Relaxed structures: Fm-3m MgS(100) on P63mc GaN(10-10)

6 cells of MgS(100) on 5 of GaN(10-10), with [001] along [0001]; the film is strained by +2.4% and +0.1% in the plane and −0.5% along its normal. The learned potential PET-MAD placed the film on the substrate, for up to three pairs of terminations. DFT then relaxed up to 6 Å on each side of the interface, with the rest of the substrate held and the rest of the film rigid, and the same atoms of each slab alone.

The interface (70 Ga, 42 Mg, 70 N and 42 S atoms), relaxed in r2SCAN+rVV10:
224
Lattice="0 5.1828 0 -15.9118 0 0 0 0 50.4" pbc="T T F"
N -12.729 3.224 7.347
N -9.547 3.224 7.347
N -6.364 3.224 7.347
N -3.182 3.224 7.347
N 0 3.224 7.347
Ga -12.731 5.015 7.611
Ga -9.548 5.015 7.611
Ga -6.366 5.015 7.611
Ga -3.183 5.015 7.611
Ga -0.001 5.015 7.611
N -14.321 0.658 8.226
N -11.139 0.658 8.226
N -7.957 0.658 8.226
N -4.774 0.658 8.226
N -1.592 0.658 8.226
Ga -14.319 2.605 8.152
Ga -11.137 2.605 8.152
Ga -7.954 2.605 8.152
Ga -4.772 2.605 8.152
Ga -1.59 2.605 8.152
N -14.32 3.223 10.072
N -11.137 3.223 10.072
N -7.955 3.223 10.072
N -4.773 3.223 10.072
N -1.59 3.223 10.072
Ga -14.322 5.163 10.126
Ga -11.139 5.163 10.126
Ga -7.957 5.163 10.126
Ga -4.774 5.163 10.126
Ga -1.592 5.163 10.126
N -12.731 0.646 10.99
N -9.549 0.646 10.99
N -6.367 0.646 10.99
N -3.184 0.646 10.99
N -0.002 0.646 10.99
Ga -12.728 2.606 10.98
Ga -9.546 2.606 10.98
Ga -6.364 2.606 10.98
Ga -3.181 2.606 10.98
Ga 0.001 2.606 10.98
Ga -12.729 0 12.828
Ga -9.547 0 12.828
Ga -6.365 0 12.828
Ga -3.182 0 12.828
Ga 0 0 12.828
N -12.729 3.23 12.828
N -9.547 3.23 12.828
N -6.365 3.23 12.828
N -3.182 3.23 12.828
N 0 3.23 12.828
N -14.321 0.639 13.747
N -11.138 0.639 13.747
N -7.956 0.639 13.747
N -4.774 0.639 13.747
N -1.591 0.639 13.747
Ga -14.321 2.591 13.747
Ga -11.138 2.591 13.747
Ga -7.956 2.591 13.747
Ga -4.774 2.591 13.747
Ga -1.591 2.591 13.747
Ga -14.321 0 15.584
Ga -11.138 0 15.584
Ga -7.956 0 15.584
Ga -4.774 0 15.584
Ga -1.591 0 15.584
N -14.321 3.23 15.584
N -11.138 3.23 15.584
N -7.956 3.23 15.584
N -4.774 3.23 15.584
N -1.591 3.23 15.584
N -12.729 0.639 16.503
N -9.547 0.639 16.503
N -6.365 0.639 16.503
N -3.182 0.639 16.503
N 0 0.639 16.503
Ga -12.729 2.591 16.503
Ga -9.547 2.591 16.503
Ga -6.365 2.591 16.503
Ga -3.182 2.591 16.503
Ga 0 2.591 16.503
Ga -12.729 0 18.34
Ga -9.547 0 18.34
Ga -6.365 0 18.34
Ga -3.182 0 18.34
Ga 0 0 18.34
N -12.729 3.23 18.34
N -9.547 3.23 18.34
N -6.365 3.23 18.34
N -3.182 3.23 18.34
N 0 3.23 18.34
N -14.321 0.639 19.259
N -11.138 0.639 19.259
N -7.956 0.639 19.259
N -4.774 0.639 19.259
N -1.591 0.639 19.259
Ga -14.321 2.591 19.259
Ga -11.138 2.591 19.259
Ga -7.956 2.591 19.259
Ga -4.774 2.591 19.259
Ga -1.591 2.591 19.259
Ga -14.284 0.007 21.103
Ga -11.175 0.007 21.104
Ga -7.945 0.011 21.101
Ga -4.772 0.009 21.097
Ga -1.605 0.01 21.101
N -14.279 3.235 21.1
N -11.181 3.235 21.101
N -7.946 3.235 21.097
N -4.772 3.239 21.091
N -1.605 3.234 21.097
N -15.892 0.645 21.932
N -9.569 0.645 21.938
Ga -15.887 2.581 21.925
Ga -9.575 2.582 21.929
N -6.345 0.636 22.011
N -3.2 0.635 22.02
Ga -6.343 2.578 21.985
Ga -3.204 2.578 21.992
N -12.73 0.626 22.104
Ga -12.73 2.577 22.084
Ga -15.896 0.02 23.782
Ga -9.566 0.022 23.792
N -15.886 3.263 23.756
N -9.578 3.264 23.764
Ga -6.347 0.026 23.917
Ga -3.198 0.025 23.93
N -6.33 3.256 23.869
N -3.216 3.253 23.883
Ga -12.73 0.019 24.043
N -12.731 3.226 24.016
Ga -7.978 2.475 24.367
Ga -1.565 2.472 24.377
N -7.988 0.681 24.569
N -1.553 0.675 24.585
Ga -14.4 2.521 24.731
Ga -11.065 2.52 24.74
N -14.396 0.626 24.802
N -11.067 0.625 24.814
Ga -4.778 2.518 24.771
N -4.777 0.618 24.856
Mg -15.162 0.373 26.785
Mg -10.345 0.372 26.817
Mg -4.805 0.359 26.979
S -15.255 2.994 27.007
S -10.264 2.994 27.028
S -4.818 2.989 27.132
S -7.477 0.346 27.572
S -2.166 0.348 27.572
S -12.762 0.39 27.649
Mg -7.444 2.949 27.687
Mg -12.765 2.994 27.745
Mg -2.211 2.951 27.689
Mg -7.481 0.347 30.066
Mg -2.154 0.348 30.066
S -15.422 0.356 30.114
Mg -12.774 0.365 30.131
S -10.123 0.356 30.115
S -4.819 0.353 30.096
S -7.481 2.938 30.127
S -2.153 2.939 30.127
Mg -15.41 2.947 30.199
Mg -10.135 2.946 30.2
Mg -4.819 2.943 30.196
S -12.773 2.955 30.174
Mg -15.425 0.355 32.715
S -12.773 0.355 32.715
Mg -10.121 0.355 32.715
S -7.469 0.355 32.715
Mg -4.817 0.355 32.715
S -2.165 0.355 32.715
S -15.425 2.946 32.715
Mg -12.773 2.946 32.715
S -10.121 2.946 32.715
Mg -7.469 2.946 32.715
S -4.817 2.946 32.715
Mg -2.165 2.946 32.715
S -15.425 0.355 35.292
Mg -12.773 0.355 35.292
S -10.121 0.355 35.292
Mg -7.469 0.355 35.292
S -4.817 0.355 35.292
Mg -2.165 0.355 35.292
Mg -15.425 2.946 35.292
S -12.773 2.946 35.292
Mg -10.121 2.946 35.292
S -7.469 2.946 35.292
Mg -4.817 2.946 35.292
S -2.165 2.946 35.292
Mg -15.425 0.355 37.87
S -12.773 0.355 37.87
Mg -10.121 0.355 37.87
S -7.469 0.355 37.87
Mg -4.817 0.355 37.87
S -2.165 0.355 37.87
S -15.425 2.946 37.87
Mg -12.773 2.946 37.87
S -10.121 2.946 37.87
Mg -7.469 2.946 37.87
S -4.817 2.946 37.87
Mg -2.165 2.946 37.87
S -15.426 0.352 40.418
S -10.122 0.352 40.418
S -4.818 0.352 40.418
S -12.774 2.944 40.418
S -7.47 2.944 40.418
S -2.166 2.944 40.418
Mg -12.77 0.354 40.493
Mg -7.466 0.354 40.493
Mg -2.162 0.354 40.493
Mg -15.422 2.946 40.493
Mg -10.118 2.946 40.493
Mg -4.814 2.946 40.493
Mg -15.425 0.355 42.911
Mg -10.121 0.355 42.911
Mg -4.817 0.355 42.911
Mg -12.773 2.946 42.911
Mg -7.469 2.946 42.911
Mg -2.165 2.946 42.911
S -12.773 0.353 43.09
S -7.469 0.353 43.09
S -2.165 0.353 43.09
S -15.425 2.944 43.09
S -10.121 2.944 43.09
S -4.817 2.944 43.09

The strained slab of Fm-3m MgS(100) alone (42 Mg and 42 S atoms), relaxed in r2SCAN+rVV10:
84
Lattice="0 5.1828 0 -15.9118 0 0 0 0 28.8" pbc="T T F"
S -12.776 0.353 6.588
S -7.472 0.353 6.588
S -2.168 0.353 6.588
S -15.428 2.944 6.588
S -10.124 2.944 6.588
S -4.82 2.944 6.588
Mg -15.428 0.353 6.772
Mg -10.124 0.353 6.772
Mg -4.82 0.353 6.772
Mg -12.776 2.945 6.772
Mg -7.472 2.945 6.772
Mg -2.168 2.945 6.772
Mg -12.776 0.354 9.198
Mg -7.472 0.354 9.198
Mg -2.168 0.354 9.198
Mg -15.428 2.946 9.198
Mg -10.124 2.946 9.198
Mg -4.82 2.946 9.198
S -15.428 0.354 9.262
S -10.124 0.354 9.262
S -4.82 0.354 9.262
S -12.776 2.946 9.262
S -7.472 2.946 9.262
S -2.168 2.946 9.262
Mg -15.428 0.357 11.822
S -12.776 0.357 11.822
Mg -10.124 0.357 11.822
S -7.472 0.357 11.822
Mg -4.82 0.357 11.822
S -2.168 0.357 11.822
S -15.428 2.948 11.822
Mg -12.776 2.948 11.822
S -10.124 2.948 11.822
Mg -7.472 2.948 11.822
S -4.82 2.948 11.822
Mg -2.168 2.948 11.822
S -15.428 0.357 14.4
Mg -12.776 0.357 14.4
S -10.124 0.357 14.4
Mg -7.472 0.357 14.4
S -4.82 0.357 14.4
Mg -2.168 0.357 14.4
Mg -15.428 2.948 14.4
S -12.776 2.948 14.4
Mg -10.124 2.948 14.4
S -7.472 2.948 14.4
Mg -4.82 2.948 14.4
S -2.168 2.948 14.4
Mg -15.428 0.357 16.978
S -12.776 0.357 16.978
Mg -10.124 0.357 16.978
S -7.472 0.357 16.978
Mg -4.82 0.357 16.978
S -2.168 0.357 16.978
S -15.428 2.948 16.978
Mg -12.776 2.948 16.978
S -10.124 2.948 16.978
Mg -7.472 2.948 16.978
S -4.82 2.948 16.978
Mg -2.168 2.948 16.978
S -15.428 0.354 19.525
S -10.124 0.354 19.525
S -4.82 0.354 19.525
S -12.776 2.946 19.525
S -7.472 2.946 19.525
S -2.168 2.946 19.525
Mg -12.772 0.356 19.601
Mg -7.468 0.356 19.601
Mg -2.165 0.356 19.601
Mg -15.424 2.948 19.601
Mg -10.12 2.948 19.601
Mg -4.817 2.948 19.601
Mg -15.428 0.357 22.018
Mg -10.124 0.357 22.018
Mg -4.82 0.357 22.018
Mg -12.775 2.948 22.018
Mg -7.472 2.948 22.018
Mg -2.168 2.948 22.018
S -12.775 0.355 22.198
S -7.471 0.355 22.198
S -2.167 0.355 22.198
S -15.427 2.946 22.198
S -10.123 2.946 22.198
S -4.819 2.946 22.198
